Relaxed structures from a DFT study of these cases:
- MoO2Cl2 adsorbed on a full inhibitor layer of (dimethylamino)trimethylsilane (bound by SiMe3(NMe2) + H* → SiC3H9* + C2H7N; 3.4 per nm²) on Si(100)-(2×1), with one OH and one H on each dimer, and every OH on the same side of the row
- the reaction O-[C3H9Si]* + MoO2Cl2 → O-MoOCl2(O[C3H9Si])* at a full inhibitor layer of (dimethylamino)trimethylsilane (bound by SiMe3(NMe2) + H* → SiC3H9* + C2H7N; 3.4 per nm²) on Si(100)-(2×1), with one OH and one H on each dimer, and every OH on the same side of the row
- MoO2Cl2 adsorbed on a full inhibitor layer of (dimethylamino)trimethylsilane (bound by SiMe3(NMe2) + H* → SiC3H9* + C2H7N; 3.4 per nm²), less one molecule per cell, on Si(100)-(2×1), with one OH and one H on each dimer, and every OH on the same side of the row
- the reaction O-H* + MoO2Cl2 → O-MoO2Cl* + HCl at a full inhibitor layer of (dimethylamino)trimethylsilane (bound by SiMe3(NMe2) + H* → SiC3H9* + C2H7N; 3.4 per nm²), less one molecule per cell, on Si(100)-(2×1), with one OH and one H on each dimer, and every OH on the same side of the row
- the reaction O-[C3H9Si]* + MoO2Cl2 → O-MoOCl2(O[C3H9Si])* at a full inhibitor layer of (dimethylamino)trimethylsilane (bound by SiMe3(NMe2) + H* → SiC3H9* + C2H7N; 3.4 per nm²), less one molecule per cell, on Si(100)-(2×1), with one OH and one H on each dimer, and every OH on the same side of the row

They can include metastable forms and reference structures, such as a clean host or a free molecule. Learned potentials proposed many of the starting structures, and made any amorphous part.

A slab (C12Cl2H56MoO6Si60), relaxed in r2SCAN+rVV10 with the first 32 atoms held:
137
Lattice="10.8715 0 0 0 10.8715 0 0 0 30" pbc="T T F"
H 0.806 0.806 6.005
H 6.239 0.804 6
H 1.912 1.912 6.005
H 7.35 1.914 6
H 3.524 3.524 6.005
H 8.957 3.522 6
H 4.63 4.63 6.005
H 10.068 4.632 6
H 0.804 6.239 6
H 6.242 6.242 6.005
H 7.348 7.348 6.005
H 1.914 7.35 6
H 3.522 8.957 6
H 8.959 8.959 6.005
H 4.632 10.068 6
H 10.066 10.066 6.005
Si 0 0 6.928
Si 5.436 0 6.928
Si 2.718 2.718 6.928
Si 8.154 2.718 6.928
Si 0 5.436 6.928
Si 5.436 5.436 6.928
Si 2.718 8.154 6.928
Si 8.154 8.154 6.928
Si 4.077 1.359 8.287
Si 9.513 1.359 8.287
Si 1.359 4.077 8.287
Si 6.795 4.077 8.287
Si 4.077 6.795 8.287
Si 9.513 6.795 8.287
Si 1.359 9.513 8.287
Si 6.795 9.513 8.287
Si 8.133 0.023 9.637
Si 5.474 2.686 9.637
Si 10.855 2.737 9.639
Si 2.685 5.462 9.631
Si 5.413 8.177 9.634
Si 8.179 5.414 9.659
Si 0.008 8.144 9.651
Si 2.735 10.848 9.659
Si 1.337 1.354 10.941
Si 4.072 4.068 10.875
Si 6.794 6.819 10.925
Si 9.502 9.535 10.94
Si 6.818 1.354 11.083
Si 9.534 4.063 11.086
Si 1.346 6.792 11.068
Si 4.085 9.493 11.085
Si 2.742 2.711 12.21
Si 5.413 5.432 12.185
Si 10.844 0.012 12.294
Si 8.14 8.187 12.269
Si 8.212 2.678 12.491
Si 0.016 5.43 12.487
Si 2.705 8.13 12.472
Si 5.469 10.845 12.466
Si 6.739 4.148 13.604
Si 4.028 1.39 13.664
Si 1.497 4.01 13.71
Si 4.099 6.658 13.71
Si 9.442 6.883 13.712
Si 1.285 9.563 13.718
Si 6.878 9.478 13.812
Si 9.594 1.269 13.873
Si 5.031 3.146 14.826
Si 7.6 5.951 14.838
Si 2.268 0.455 14.914
Si 5.869 7.634 14.888
Si 0.63 2.225 14.957
Si 3.313 4.83 15.018
Si 10.382 8.644 14.963
Si 8.662 10.325 15.163
H 8.648 3.476 15.531
H 10.682 5.683 15.844
H 5.527 2.71 16.16
H 7.951 5.528 16.197
H 2.66 0.042 16.295
H 10.814 8.25 16.332
O 5.244 7.939 16.415
O 0.496 2.784 16.497
H 8.567 2.111 16.627
C 8.656 3.196 16.588
O 3.057 5.099 16.625
O 8.253 10.564 16.737
C 10.695 5.507 16.923
H 7.771 3.626 17.047
H 3.667 1.987 17.162
H 5.92 5.063 17.183
Si 10.28 3.744 17.304
H 0.828 5.753 17.271
H 9.987 6.2 17.38
H 0.049 1.044 17.504
Cl 7.663 7.512 17.791
H 0.08 10.191 17.842
C 3.311 2.537 18.032
Si 3.655 4.362 18.002
C 5.495 4.669 18.109
C 10.564 0.282 18.189
H 6.753 1.535 18.174
H 2.249 2.322 18.151
Mo 5.474 8.28 18.223
Si 8.718 0.059 18.308
H 6.017 3.736 18.329
O 5.696 9.926 18.327
H 0.797 8.068 18.357
H 2.624 0.018 18.828
O 3.723 8.04 18.769
C 7.579 1.443 18.883
H 3.838 2.13 18.901
H 5.747 5.359 18.917
H 8.036 2.422 18.994
C 10.438 3.512 19.145
H 0.144 0.469 19.164
H 1.849 5.476 19.314
C 0.945 8.101 19.437
H 10.155 2.527 19.505
H 0.591 3.705 19.464
C 2.844 5.084 19.514
H 9.8 4.25 19.643
H 9.073 8.77 19.615
C 8.58 9.73 19.728
H 7.152 1.16 19.848
H 0.712 7.117 19.845
C 2.838 10.507 19.826
H 3.452 5.885 19.928
Si 2.643 8.666 19.919
H 0.224 8.805 19.852
H 7.567 9.557 20.077
H 3.857 10.803 20.087
H 2.751 4.308 20.28
Cl 6.007 7.502 20.395
H 2.16 0.129 20.528
H 9.094 10.282 20.528
C 2.998 8.111 21.66
H 3.066 7.03 21.775
H 3.904 8.557 22.066
H 2.15 8.454 22.263

A slab (C9Cl2H48MoO6Si59), relaxed in r2SCAN+rVV10 with the first 32 atoms held:
125
Lattice="10.8715 0 0 0 10.8715 0 0 0 30" pbc="T T F"
H 0.806 0.806 6.005
H 6.239 0.804 6
H 1.912 1.912 6.005
H 7.35 1.914 6
H 3.524 3.524 6.005
H 8.957 3.522 6
H 4.63 4.63 6.005
H 10.068 4.632 6
H 0.804 6.239 6
H 6.242 6.242 6.005
H 7.348 7.348 6.005
H 1.914 7.35 6
H 3.522 8.957 6
H 8.959 8.959 6.005
H 4.632 10.068 6
H 10.066 10.066 6.005
Si 0 0 6.928
Si 5.436 0 6.928
Si 2.718 2.718 6.928
Si 8.154 2.718 6.928
Si 0 5.436 6.928
Si 5.436 5.436 6.928
Si 2.718 8.154 6.928
Si 8.154 8.154 6.928
Si 4.077 1.359 8.287
Si 9.513 1.359 8.287
Si 1.359 4.077 8.287
Si 6.795 4.077 8.287
Si 4.077 6.795 8.287
Si 9.513 6.795 8.287
Si 1.359 9.513 8.287
Si 6.795 9.513 8.287
Si 8.126 0.027 9.64
Si 5.454 2.697 9.647
Si 10.852 2.737 9.637
Si 2.696 5.457 9.64
Si 0.018 8.133 9.644
Si 5.415 8.175 9.634
Si 8.181 5.41 9.651
Si 2.74 10.852 9.654
Si 1.35 1.366 10.931
Si 4.07 4.079 10.928
Si 6.795 6.804 10.916
Si 9.504 9.519 10.916
Si 6.795 1.361 11.082
Si 9.525 4.059 11.082
Si 1.358 6.788 11.072
Si 4.094 9.508 11.076
Si 10.856 0.002 12.241
Si 5.449 5.434 12.232
Si 8.145 8.167 12.24
Si 2.711 2.724 12.259
Si 8.173 2.695 12.484
Si 0.018 5.415 12.475
Si 2.732 8.139 12.455
Si 5.456 10.858 12.485
Si 4.004 1.406 13.709
Si 6.754 4.15 13.702
Si 4.165 6.729 13.723
Si 9.441 6.847 13.676
Si 1.309 9.577 13.676
Si 9.574 1.261 13.77
Si 1.424 4 13.783
Si 6.885 9.451 13.772
Si 2.195 0.497 14.912
Si 4.991 3.17 14.894
Si 3.303 4.884 14.917
Si 7.647 5.964 14.914
Si 10.422 8.6 14.866
Si 0.5 2.182 14.988
Si 5.946 7.655 14.978
Si 8.715 10.304 15.031
H 4.831 10.854 16.082
H 10.866 8.148 16.215
H 2.486 0.13 16.319
H 5.404 2.783 16.272
H 8.073 3.379 16.254
H 10.464 5.458 16.269
H 8.015 5.657 16.317
H 2.552 8.364 16.437
O 0.137 2.454 16.549
O 5.573 7.982 16.539
O 3.057 5.318 16.567
O 8.394 10.591 16.616
H 3.16 6.264 16.744
C 5.054 10.691 17.14
H 6.105 0.071 17.281
H 8.16 1.949 17.265
C 8.348 3.023 17.25
C 10.586 5.163 17.315
O 2.904 2.871 17.383
C 2.918 8.457 17.465
Si 10.136 3.383 17.605
H 0.748 5.347 17.606
H 9.28 7.722 17.634
Si 4.723 8.923 17.603
H 4.448 0.525 17.713
H 0.37 9.66 17.699
H 9.948 5.811 17.918
H 2.316 9.237 17.936
H 0.14 0.508 17.999
H 7.673 3.501 17.962
Cl 5.599 5.221 18.03
H 2.691 7.543 18.026
H 7.567 7.954 17.954
Si 8.877 10.083 18.132
C 8.568 8.252 18.268
C 10.704 10.382 18.314
Mo 3.653 4.019 18.377
O 2.49 4.886 19.23
C 10.596 2.924 19.349
H 8.721 7.902 19.293
H 6.846 0.032 19.353
C 7.926 0.158 19.427
H 8.132 1.228 19.402
C 5.192 8.567 19.368
H 0.151 10.235 19.35
H 0.807 2.937 19.481
H 10.231 1.942 19.648
H 4.929 7.543 19.642
H 6.244 8.718 19.597
Cl 4.592 2.675 19.955
H 10.176 3.661 20.04
H 4.615 9.239 20.011
H 8.231 10.66 20.412

A slab (C9Cl2H48MoO6Si59), relaxed in r2SCAN+rVV10 with the first 32 atoms held:
125
Lattice="10.8715 0 0 0 10.8715 0 0 0 30" pbc="T T F"
H 0.806 0.806 6.005
H 6.239 0.804 6
H 1.912 1.912 6.005
H 7.35 1.914 6
H 3.524 3.524 6.005
H 8.957 3.522 6
H 4.63 4.63 6.005
H 10.068 4.632 6
H 0.804 6.239 6
H 6.242 6.242 6.005
H 7.348 7.348 6.005
H 1.914 7.35 6
H 3.522 8.957 6
H 8.959 8.959 6.005
H 4.632 10.068 6
H 10.066 10.066 6.005
Si 0 0 6.928
Si 5.436 0 6.928
Si 2.718 2.718 6.928
Si 8.154 2.718 6.928
Si 0 5.436 6.928
Si 5.436 5.436 6.928
Si 2.718 8.154 6.928
Si 8.154 8.154 6.928
Si 4.077 1.359 8.287
Si 9.513 1.359 8.287
Si 1.359 4.077 8.287
Si 6.795 4.077 8.287
Si 4.077 6.795 8.287
Si 9.513 6.795 8.287
Si 1.359 9.513 8.287
Si 6.795 9.513 8.287
Si 8.129 0.024 9.639
Si 5.456 2.694 9.645
Si 10.853 2.738 9.636
Si 2.693 5.459 9.637
Si 0.015 8.134 9.646
Si 5.416 8.176 9.634
Si 8.182 5.412 9.653
Si 2.741 10.852 9.655
Si 1.349 1.368 10.931
Si 4.067 4.078 10.916
Si 6.795 6.808 10.919
Si 9.501 9.517 10.923
Si 6.797 1.355 11.079
Si 9.53 4.061 11.083
Si 1.356 6.788 11.072
Si 4.095 9.505 11.079
Si 10.858 0.002 12.243
Si 5.443 5.43 12.219
Si 2.71 2.731 12.252
Si 8.141 8.168 12.255
Si 8.175 2.693 12.475
Si 0.022 5.417 12.484
Si 2.729 8.137 12.456
Si 5.46 10.854 12.486
Si 4.011 1.415 13.691
Si 6.747 4.143 13.678
Si 4.157 6.714 13.717
Si 9.441 6.846 13.688
Si 1.31 9.578 13.681
Si 9.576 1.264 13.77
Si 1.44 4.006 13.791
Si 6.88 9.45 13.795
Si 2.208 0.507 14.897
Si 5.008 3.159 14.895
Si 7.638 5.945 14.902
Si 10.422 8.604 14.877
Si 0.51 2.183 14.979
Si 3.317 4.88 14.952
Si 5.938 7.624 14.966
Si 8.719 10.313 15.041
H 8.132 3.269 16.149
H 10.379 5.434 16.133
H 4.837 10.821 16.107
H 5.491 2.715 16.224
H 10.867 8.162 16.228
H 2.515 0.177 16.31
H 7.953 5.635 16.319
H 2.59 8.453 16.284
O 5.551 7.87 16.542
O 0.17 2.451 16.554
O 3.058 5.333 16.596
O 8.422 10.62 16.629
H 3.047 6.289 16.749
C 5.112 10.616 17.146
C 8.351 3.06 17.2
C 10.588 5.179 17.175
H 6.177 10.823 17.236
C 2.887 8.522 17.335
H 8.112 2.01 17.364
O 3.179 2.875 17.386
H 0.776 5.354 17.356
Si 10.14 3.417 17.552
H 9.243 7.737 17.632
Si 4.708 8.854 17.572
H 4.563 0.458 17.766
H 7.667 3.67 17.794
H 10.02 5.866 17.804
H 2.328 9.359 17.757
H 0.37 9.668 17.769
O 5.295 4.575 17.926
H 2.536 7.641 17.88
H 7.538 7.987 17.97
H 0.138 0.518 18.056
Si 8.872 10.1 18.149
C 8.544 8.272 18.276
Mo 3.775 4.06 18.435
C 10.695 10.394 18.371
C 10.601 3.017 19.313
H 8.702 7.917 19.299
C 5.134 8.395 19.324
H 6.825 0.027 19.358
C 7.902 0.166 19.438
H 8.096 1.238 19.419
H 0.814 2.983 19.437
H 5.086 7.31 19.449
H 0.122 10.251 19.413
Cl 2.457 5.603 19.531
H 10.203 2.06 19.647
H 6.124 8.724 19.636
H 10.22 3.791 19.985
H 4.403 8.836 20.006
Cl 4.25 2.836 20.286
H 8.207 10.67 20.423

A slab (C9Cl2H48MoO6Si59), relaxed in r2SCAN+rVV10 with the first 32 atoms held:
125
Lattice="10.8715 0 0 0 10.8715 0 0 0 30" pbc="T T F"
H 0.806 0.806 6.005
H 6.239 0.804 6
H 1.912 1.912 6.005
H 7.35 1.914 6
H 3.524 3.524 6.005
H 8.957 3.522 6
H 4.63 4.63 6.005
H 10.068 4.632 6
H 0.804 6.239 6
H 6.242 6.242 6.005
H 7.348 7.348 6.005
H 1.914 7.35 6
H 3.522 8.957 6
H 8.959 8.959 6.005
H 4.632 10.068 6
H 10.066 10.066 6.005
Si 0 0 6.928
Si 5.436 0 6.928
Si 2.718 2.718 6.928
Si 8.154 2.718 6.928
Si 0 5.436 6.928
Si 5.436 5.436 6.928
Si 2.718 8.154 6.928
Si 8.154 8.154 6.928
Si 4.077 1.359 8.287
Si 9.513 1.359 8.287
Si 1.359 4.077 8.287
Si 6.795 4.077 8.287
Si 4.077 6.795 8.287
Si 9.513 6.795 8.287
Si 1.359 9.513 8.287
Si 6.795 9.513 8.287
Si 8.127 0.026 9.641
Si 5.454 2.692 9.645
Si 10.855 2.738 9.637
Si 8.188 5.41 9.649
Si 2.693 5.457 9.639
Si 0.012 8.133 9.646
Si 5.415 8.176 9.632
Si 2.74 10.858 9.655
Si 1.353 1.373 10.939
Si 4.064 4.071 10.919
Si 6.802 6.808 10.907
Si 9.498 9.517 10.923
Si 6.794 1.357 11.083
Si 9.533 4.062 11.083
Si 1.35 6.785 11.072
Si 4.094 9.511 11.072
Si 5.461 5.421 12.2
Si 10.861 10.869 12.238
Si 2.706 2.738 12.276
Si 8.132 8.169 12.255
Si 2.723 8.144 12.439
Si 8.179 2.695 12.473
Si 0.019 5.417 12.493
Si 5.454 10.855 12.49
Si 4.005 1.407 13.709
Si 6.761 4.149 13.684
Si 4.166 6.718 13.661
Si 9.432 6.851 13.688
Si 1.309 9.574 13.68
Si 9.578 1.261 13.755
Si 1.425 4.01 13.824
Si 6.871 9.449 13.8
Si 2.198 0.497 14.912
Si 5.005 3.171 14.878
Si 3.341 4.898 14.907
Si 7.632 5.962 14.913
Si 10.417 8.606 14.874
Si 0.497 2.167 14.993
Si 5.905 7.627 14.962
Si 8.718 10.316 15.028
H 4.826 10.741 15.969
H 8.127 3.274 16.098
H 10.452 5.397 16.095
H 10.855 8.168 16.228
H 2.488 0.148 16.324
H 5.412 2.824 16.271
H 7.973 5.647 16.322
O 5.396 7.835 16.518
H 2.423 8.504 16.477
O 0.106 2.39 16.557
O 3.268 5.432 16.558
O 8.414 10.629 16.611
H 3.782 6.249 16.676
C 5.086 10.605 17.022
C 10.626 5.147 17.146
H 6.156 10.794 17.112
O 2.826 2.999 17.189
C 8.33 3.06 17.152
H 8.103 2.005 17.305
H 0.812 5.302 17.362
Si 10.113 3.403 17.541
C 2.824 8.522 17.494
H 4.552 0.499 17.591
H 9.26 7.736 17.631
Si 4.648 8.887 17.575
H 7.635 3.654 17.745
H 10.058 5.857 17.75
H 0.342 9.75 17.723
H 7.531 7.974 17.839
H 2.575 7.573 17.979
H 2.29 9.3 18.041
Si 8.833 10.096 18.136
H 0.076 0.549 18.201
C 8.51 8.262 18.223
Mo 3.572 4.02 18.32
Cl 5.592 5.173 18.293
C 10.648 10.392 18.399
O 2.394 4.87 19.163
H 6.75 0.01 19.283
C 10.505 3.021 19.32
H 8.589 7.893 19.25
C 5.144 8.567 19.339
C 7.823 0.154 19.397
H 8.012 1.228 19.373
H 0.07 10.135 19.421
H 0.709 2.934 19.483
H 6.212 8.614 19.534
H 10.036 2.102 19.671
H 4.782 7.592 19.671
Cl 4.327 2.489 19.828
H 10.148 3.838 19.953
H 4.66 9.326 19.963
H 8.097 10.668 20.395

A slab (C9H48O4Si59), relaxed in r2SCAN+rVV10 with the first 32 atoms held:
120
Lattice="10.8715 0 0 0 10.8715 0 0 0 27.5" pbc="T T F"
H 0.806 0.806 6.005
H 6.239 0.804 6
H 1.912 1.912 6.005
H 7.35 1.914 6
H 3.524 3.524 6.005
H 8.957 3.522 6
H 4.63 4.63 6.005
H 10.068 4.632 6
H 0.804 6.239 6
H 6.242 6.242 6.005
H 7.348 7.348 6.005
H 1.914 7.35 6
H 3.522 8.957 6
H 8.959 8.959 6.005
H 4.632 10.068 6
H 10.066 10.066 6.005
Si 0 0 6.928
Si 5.436 0 6.928
Si 2.718 2.718 6.928
Si 8.154 2.718 6.928
Si 0 5.436 6.928
Si 5.436 5.436 6.928
Si 2.718 8.154 6.928
Si 8.154 8.154 6.928
Si 4.077 1.359 8.287
Si 9.513 1.359 8.287
Si 1.359 4.077 8.287
Si 6.795 4.077 8.287
Si 4.077 6.795 8.287
Si 9.513 6.795 8.287
Si 1.359 9.513 8.287
Si 6.795 9.513 8.287
Si 8.128 0.026 9.64
Si 5.458 2.695 9.646
Si 10.851 2.738 9.636
Si 2.696 5.458 9.638
Si 0.016 8.137 9.646
Si 5.416 8.174 9.636
Si 8.177 5.413 9.651
Si 2.741 10.849 9.651
Si 1.352 1.363 10.925
Si 4.075 4.079 10.92
Si 6.791 6.802 10.925
Si 9.503 9.522 10.925
Si 6.798 1.356 11.084
Si 9.518 4.061 11.078
Si 1.36 6.794 11.069
Si 4.093 9.507 11.078
Si 10.857 0.012 12.249
Si 2.718 2.719 12.24
Si 5.435 5.436 12.24
Si 8.142 8.168 12.248
Si 8.172 2.694 12.487
Si 0.015 5.419 12.46
Si 2.735 8.139 12.46
Si 5.46 10.853 12.486
Si 4.012 1.409 13.702
Si 1.435 4.008 13.741
Si 6.745 4.142 13.702
Si 4.146 6.719 13.74
Si 9.447 6.847 13.678
Si 1.306 9.578 13.678
Si 9.579 1.273 13.788
Si 6.88 9.447 13.788
Si 2.201 0.504 14.898
Si 4.966 3.187 14.895
Si 3.27 4.883 14.945
Si 7.649 5.954 14.897
Si 10.419 8.606 14.873
Si 0.528 2.21 14.971
Si 5.943 7.627 14.97
Si 8.713 10.312 15.034
H 8.21 3.318 16.162
H 10.486 5.556 16.243
H 10.863 8.161 16.222
H 2.596 8.548 16.244
H 4.841 10.819 16.178
H 2.503 0.176 16.316
H 5.304 2.85 16.315
H 7.978 5.654 16.316
O 0.272 2.537 16.558
O 2.954 5.193 16.556
O 5.615 7.881 16.557
O 8.404 10.621 16.624
C 8.44 3.082 17.204
H 3.494 4.683 17.165
C 5.073 10.582 17.22
H 8.226 2.022 17.339
C 10.639 5.255 17.283
C 2.897 8.384 17.282
H 6.131 10.795 17.361
H 0.811 5.453 17.528
H 2.699 7.337 17.516
Si 10.224 3.471 17.569
H 9.284 7.743 17.646
Si 4.681 8.796 17.573
H 0.413 9.767 17.622
H 4.492 0.396 17.842
H 7.75 3.66 17.824
H 10.006 5.89 17.905
H 2.26 9.009 17.911
H 0.139 0.587 18.004
H 7.583 8.013 17.987
Si 8.913 10.115 18.127
C 8.593 8.29 18.287
C 10.738 10.441 18.282
C 10.678 3.058 19.33
H 8.754 7.95 19.314
C 5.093 8.328 19.33
H 0.214 10.257 19.303
C 7.98 0.174 19.449
H 8.122 1.254 19.393
H 6.908 10.848 19.431
H 0.879 3.2 19.489
H 4.928 7.259 19.487
H 10.428 2.038 19.62
H 6.12 8.554 19.615
H 10.154 3.736 20.009
H 4.431 8.865 20.015
H 8.357 10.717 20.423

A slab (C9H48O4Si59), relaxed in r2SCAN+rVV10 with the first 32 atoms held:
120
Lattice="10.8715 0 0 0 10.8715 0 0 0 27.5" pbc="T T F"
H 0.806 0.806 6.005
H 6.239 0.804 6
H 1.912 1.912 6.005
H 7.35 1.914 6
H 3.524 3.524 6.005
H 8.957 3.522 6
H 4.63 4.63 6.005
H 10.068 4.632 6
H 0.804 6.239 6
H 6.242 6.242 6.005
H 7.348 7.348 6.005
H 1.914 7.35 6
H 3.522 8.957 6
H 8.959 8.959 6.005
H 4.632 10.068 6
H 10.066 10.066 6.005
Si 0 0 6.928
Si 5.436 0 6.928
Si 2.718 2.718 6.928
Si 8.154 2.718 6.928
Si 0 5.436 6.928
Si 5.436 5.436 6.928
Si 2.718 8.154 6.928
Si 8.154 8.154 6.928
Si 4.077 1.359 8.287
Si 9.513 1.359 8.287
Si 1.359 4.077 8.287
Si 6.795 4.077 8.287
Si 4.077 6.795 8.287
Si 9.513 6.795 8.287
Si 1.359 9.513 8.287
Si 6.795 9.513 8.287
Si 8.127 0.026 9.642
Si 5.458 2.693 9.647
Si 10.851 2.738 9.639
Si 8.18 5.411 9.649
Si 2.696 5.456 9.639
Si 0.014 8.137 9.646
Si 5.417 8.175 9.637
Si 2.74 10.852 9.651
Si 1.354 1.366 10.929
Si 4.073 4.075 10.92
Si 6.797 6.802 10.92
Si 9.501 9.521 10.927
Si 6.798 1.356 11.087
Si 9.516 4.059 11.081
Si 1.355 6.79 11.067
Si 4.096 9.514 11.076
Si 10.859 0.011 12.246
Si 5.45 5.425 12.227
Si 2.718 2.722 12.251
Si 8.14 8.167 12.254
Si 2.734 8.142 12.444
Si 8.167 2.695 12.494
Si 0.013 5.414 12.465
Si 5.458 10.86 12.495
Si 4.016 1.42 13.716
Si 6.733 4.136 13.717
Si 4.155 6.718 13.699
Si 9.443 6.841 13.682
Si 1.311 9.575 13.672
Si 9.582 1.273 13.784
Si 1.436 4.013 13.754
Si 6.878 9.448 13.797
Si 2.202 0.499 14.897
Si 4.948 3.203 14.931
Si 3.269 4.921 14.944
Si 7.641 5.953 14.905
Si 10.424 8.602 14.866
Si 0.528 2.205 14.975
Si 5.929 7.622 14.964
Si 8.722 10.31 15.029
H 8.215 3.331 16.189
H 0.006 8.161 16.215
H 4.794 10.777 16.164
H 2.495 0.156 16.314
H 5.31 2.85 16.336
H 10.508 5.552 16.302
H 7.973 5.662 16.326
O 2.987 5.315 16.533
O 5.542 7.854 16.546
H 2.521 8.401 16.51
O 0.256 2.51 16.561
O 8.421 10.618 16.621
H 2.989 6.257 16.727
C 8.437 3.084 17.231
C 5.099 10.579 17.195
C 10.668 5.222 17.332
H 6.164 10.801 17.253
H 8.199 2.029 17.358
C 2.911 8.448 17.531
Si 10.227 3.439 17.594
H 0.85 5.375 17.569
H 9.316 7.731 17.63
Si 4.739 8.809 17.628
H 0.412 9.686 17.695
H 4.56 0.416 17.828
H 7.754 3.673 17.849
H 7.602 7.969 17.922
H 0.162 0.53 17.991
H 10.065 5.859 17.98
H 2.37 9.256 18.029
H 2.641 7.533 18.068
Si 8.912 10.094 18.123
C 8.598 8.263 18.254
C 10.736 10.401 18.308
C 10.706 3.002 19.342
H 8.731 7.911 19.281
H 0.182 10.26 19.346
H 6.891 0.042 19.358
C 7.972 0.157 19.437
H 8.194 1.225 19.427
C 5.258 8.35 19.358
H 0.917 3.086 19.462
H 5.19 7.267 19.49
H 10.409 1.998 19.645
H 6.268 8.659 19.621
H 10.242 3.711 20.034
H 4.572 8.811 20.074
H 8.273 10.642 20.416

A slab (C9H48O4Si59), relaxed in r2SCAN+rVV10 with the first 32 atoms held:
120
Lattice="10.8715 0 0 0 10.8715 0 0 0 27.5" pbc="T T F"
H 0.806 0.806 6.005
H 6.239 0.804 6
H 1.912 1.912 6.005
H 7.35 1.914 6
H 3.524 3.524 6.005
H 8.957 3.522 6
H 4.63 4.63 6.005
H 10.068 4.632 6
H 0.804 6.239 6
H 6.242 6.242 6.005
H 7.348 7.348 6.005
H 1.914 7.35 6
H 3.522 8.957 6
H 8.959 8.959 6.005
H 4.632 10.068 6
H 10.066 10.066 6.005
Si 0 0 6.928
Si 5.436 0 6.928
Si 2.718 2.718 6.928
Si 8.154 2.718 6.928
Si 0 5.436 6.928
Si 5.436 5.436 6.928
Si 2.718 8.154 6.928
Si 8.154 8.154 6.928
Si 4.077 1.359 8.287
Si 9.513 1.359 8.287
Si 1.359 4.077 8.287
Si 6.795 4.077 8.287
Si 4.077 6.795 8.287
Si 9.513 6.795 8.287
Si 1.359 9.513 8.287
Si 6.795 9.513 8.287
Si 8.129 0.026 9.642
Si 5.463 2.696 9.646
Si 10.85 2.737 9.636
Si 2.697 5.459 9.639
Si 0.016 8.142 9.647
Si 5.416 8.174 9.639
Si 2.742 10.842 9.648
Si 8.17 5.414 9.652
Si 1.35 1.353 10.916
Si 4.082 4.083 10.916
Si 6.785 6.8 10.932
Si 9.505 9.528 10.932
Si 6.801 1.357 11.088
Si 9.51 4.058 11.074
Si 1.363 6.8 11.067
Si 4.094 9.506 11.082
Si 2.734 2.698 12.212
Si 8.146 8.165 12.248
Si 10.858 0.02 12.262
Si 5.427 5.439 12.258
Si 0.008 5.422 12.439
Si 8.169 2.697 12.498
Si 2.736 8.141 12.471
Si 5.46 10.855 12.489
Si 4.02 1.417 13.706
Si 1.443 3.999 13.671
Si 6.734 4.139 13.715
Si 9.452 6.842 13.677
Si 1.309 9.584 13.687
Si 9.582 1.285 13.812
Si 4.141 6.724 13.77
Si 6.883 9.445 13.781
Si 2.204 0.517 14.902
Si 4.949 3.202 14.917
Si 3.226 4.881 14.93
Si 7.653 5.951 14.901
Si 10.422 8.601 14.873
Si 0.55 2.243 14.96
Si 5.956 7.633 14.981
Si 8.714 10.304 15.031
H 8.3 3.344 16.105
H 10.859 8.154 16.223
H 4.834 10.833 16.217
H 2.502 0.197 16.323
H 5.291 2.844 16.326
H 7.989 5.655 16.319
H 2.618 8.562 16.253
O 0.381 2.684 16.544
O 2.78 5.179 16.506
H 10.545 5.674 16.503
O 5.657 7.911 16.568
O 8.395 10.597 16.622
H 2.145 4.537 16.844
C 8.491 3.037 17.136
H 8.294 1.966 17.187
C 2.929 8.354 17.28
C 5.061 10.593 17.259
H 6.114 10.828 17.409
C 10.554 5.282 17.523
H 2.765 7.291 17.462
Si 10.238 3.452 17.61
Si 4.702 8.796 17.59
H 0.424 9.739 17.609
H 9.353 7.749 17.74
H 7.759 3.554 17.762
H 4.462 0.392 17.879
H 0.174 0.583 17.889
H 2.275 8.926 17.941
H 0.63 5.573 17.984
H 7.635 8.005 18.019
H 9.762 5.791 18.075
Si 8.933 10.128 18.126
C 10.764 10.458 18.232
C 8.634 8.307 18.339
H 8.07 1.29 19.314
C 10.675 2.923 19.344
C 5.113 8.307 19.342
H 0.257 10.338 19.257
C 8.004 0.208 19.436
H 8.767 8.006 19.382
H 0.883 2.999 19.5
H 5.01 7.226 19.462
H 6.948 10.812 19.469
H 10.371 1.909 19.595
H 6.12 8.587 19.651
H 4.407 8.783 20.028
H 10.195 3.601 20.055
H 8.434 10.832 20.411
